Relaxed structures: Fm-3m NaBr(110) on F-43m TiCoSb(110)

1 cell of NaBr(110) on 1 of TiCoSb(110), with [1-10] along [1-10]; the film is strained by −0.9% and −0.9% in the plane and +0.7% along its normal. The learned potential PET-MAD placed the film on the substrate, for up to three pairs of terminations. DFT then relaxed up to 6 Å on each side of the interface, with the rest of the substrate held and the rest of the film rigid, and the same atoms of each slab alone.

The interface (9 Br, 11 Co, 9 Na, 11 Sb and 11 Ti atoms), relaxed in r2SCAN+rVV10:
51
Lattice="4.1292 0 0 0 5.8395 0 0 0 53.76" pbc="T T F"
Sb 4.126 2.806 6.969
Co 2.061 4.296 7.316
Ti 4.128 5.751 7.282
Ti 2.066 2.919 9.127
Co 4.126 1.406 9.197
Sb 2.063 5.836 9.244
Sb 4.128 2.91 11.234
Co 2.063 4.369 11.286
Ti 0.001 5.83 11.274
Sb 2.065 0 13.31
Co 0 1.46 13.31
Ti 2.065 2.92 13.31
Ti 0 0 15.375
Sb 0 2.92 15.375
Co 2.065 4.38 15.375
Sb 2.065 0 17.439
Co 0 1.46 17.439
Ti 2.065 2.92 17.439
Ti 0 0 19.504
Sb 0 2.92 19.504
Co 2.065 4.38 19.504
Sb 2.065 0 21.569
Co 0 1.46 21.569
Ti 2.065 2.92 21.569
Sb 0 2.908 23.644
Co 2.064 4.38 23.622
Ti 0 5.825 23.618
Sb 2.064 0.033 25.647
Co 4.128 1.42 25.708
Ti 2.064 2.962 25.735
Co 2.063 4.391 27.612
Ti 4.128 5.785 27.684
Sb 4.128 2.824 27.832
Br 2.062 5.564 29.888
Na 2.062 2.591 30.123
Na 4.126 5.533 32.075
Br 4.126 2.617 32.179
Na 2.061 2.622 34.243
Br 2.061 5.542 34.186
Br 4.125 2.624 36.32
Na 4.125 5.544 36.32
Na 2.061 2.624 38.417
Br 2.061 5.544 38.417
Br 4.125 2.624 40.514
Na 4.125 5.544 40.514
Na 2.058 2.623 42.578
Br 2.062 5.542 42.631
Br 4.123 2.623 44.672
Na 0.005 5.544 44.802
Na 2.055 2.624 46.624
Br 2.068 5.542 46.857

The strained slab of Fm-3m NaBr(110) alone (9 Br and 9 Na atoms), relaxed in r2SCAN+rVV10:
18
Lattice="4.1292 0 0 0 5.8395 0 0 0 30.24" pbc="T T F"
Br 2.063 5.539 6.681
Na 2.054 2.62 6.912
Na 4.126 5.541 8.734
Br 4.122 2.62 8.865
Br 2.06 5.54 10.908
Na 2.058 2.621 10.955
Br 4.124 2.623 13.021
Na 4.124 5.543 13.021
Na 2.059 2.623 15.119
Br 2.059 5.543 15.119
Br 4.124 2.623 17.216
Na 4.124 5.543 17.216
Na 2.056 2.622 19.28
Br 2.061 5.541 19.333
Br 4.122 2.622 21.374
Na 0.003 5.543 21.504
Na 2.054 2.623 23.326
Br 2.066 5.541 23.559
